Relaxed structures: W(110) on YAlO3(001) (orthorhombic perovskite structure)

The metal film is strained to fit the substrate, and the learned potential PET-MAD placed it. DFT then relaxed the substrate's upper half and the film's two nearest planes, with the rest of the film rigid.

The substrate's slab alone (16 Al, 48 O and 16 Y atoms), relaxed in r2SCAN+rVV10:
80
Lattice="5.3105 0 0 0 14.7242 0 0 0 29.2458" pbc="T T F"
O 4.372 0.128 5.5
O 4.373 3.552 5.5
O 4.372 7.49 5.5
O 4.373 10.914 5.5
O 2.663 5.521 6.019
O 2.663 12.883 6.019
Y 0.112 1.84 6.329
Y 5.104 5.521 6.278
Y 0.112 9.202 6.329
Y 5.104 12.883 6.278
O 2.458 1.84 6.543
Al 2.821 3.731 6.464
Al 2.821 7.311 6.464
O 2.458 9.202 6.543
Al 2.821 11.093 6.464
Al 2.821 14.673 6.464
O 1.14 3.955 7.418
O 1.14 7.088 7.418
O 1.14 11.317 7.418
O 1.14 14.45 7.418
O 3.744 3.965 8.01
O 3.743 7.078 8.011
O 3.744 11.327 8.01
O 3.743 14.44 8.011
O 5.176 1.84 8.546
O 5.176 9.202 8.546
Y 2.369 5.521 8.914
Y 2.369 12.883 8.914
Al 0.015 -0.001 8.976
Y 2.899 1.84 9.026
Al 0.015 3.682 8.976
Al 0.015 7.361 8.976
Y 2.899 9.202 9.026
Al 0.015 11.044 8.976
O 0.138 5.521 9.398
O 0.138 12.883 9.398
O 1.557 0.323 10.051
O 1.557 3.358 10.051
O 1.557 7.685 10.051
O 1.557 10.72 10.051
O 4.215 0.342 10.522
O 4.215 3.339 10.522
O 4.215 7.704 10.522
O 4.215 10.701 10.522
O 2.8 5.522 11.151
O 2.8 12.884 11.151
Y 0.246 1.84 11.54
Y 0.246 9.203 11.54
Al 2.671 0.001 11.582
Al 2.671 3.68 11.582
Y 5.027 5.522 11.642
Al 2.671 7.363 11.582
Al 2.671 11.042 11.582
Y 5.027 12.884 11.642
O 2.513 1.841 12.019
O 2.513 9.203 12.019
O 1.092 3.972 12.549
O 1.092 7.072 12.549
O 1.092 11.334 12.549
O 1.092 14.434 12.549
O 3.798 3.957 13.14
O 3.798 7.087 13.14
O 3.798 11.319 13.14
O 3.798 14.449 13.14
O 5.115 1.841 14.016
O 5.115 9.203 14.016
Al 0.169 3.734 14.095
Al 0.169 7.309 14.095
Al 0.169 11.096 14.095
Al 0.169 14.671 14.096
Y 2.77 1.841 14.232
Y 2.77 9.203 14.232
Y 2.454 5.522 14.279
Y 2.454 12.884 14.279
O 0.006 5.522 14.544
O 0.006 12.884 14.544
O 1.72 0.127 15.058
O 1.72 3.554 15.058
O 1.72 7.49 15.058
O 1.72 10.916 15.058

The strained film alone (44 W atoms), relaxed in r2SCAN+rVV10:
44
Lattice="5.3105 0 0 0 14.7242 0 0 0 29.2458" pbc="T T F"
W 1.235 0.871 17.282
W 3.649 2.21 17.282
W 0.752 3.549 17.282
W 3.166 4.887 17.282
W 0.269 6.226 17.282
W 2.683 7.564 17.282
W 5.097 8.903 17.282
W 2.2 10.241 17.282
W 4.614 11.58 17.282
W 1.718 12.918 17.282
W 4.131 14.257 17.282
W 2.676 0.208 19.439
W 5.09 1.546 19.439
W 2.193 2.885 19.439
W 4.607 4.223 19.439
W 1.71 5.562 19.439
W 4.124 6.901 19.439
W 1.227 8.239 19.439
W 3.641 9.578 19.439
W 0.745 10.916 19.439
W 3.158 12.255 19.439
W 0.262 13.593 19.439
W 1.227 0.877 21.669
W 3.64 2.215 21.669
W 0.744 3.554 21.669
W 3.158 4.893 21.669
W 0.261 6.231 21.669
W 2.675 7.57 21.669
W 5.089 8.908 21.669
W 2.192 10.247 21.669
W 4.606 11.585 21.669
W 1.709 12.924 21.669
W 4.123 14.262 21.669
W 2.675 0.208 23.904
W 5.089 1.546 23.904
W 2.192 2.885 23.904
W 4.606 4.223 23.904
W 1.709 5.562 23.904
W 4.123 6.9 23.904
W 1.227 8.239 23.904
W 3.641 9.578 23.904
W 0.744 10.916 23.904
W 3.158 12.255 23.904
W 0.261 13.593 23.904
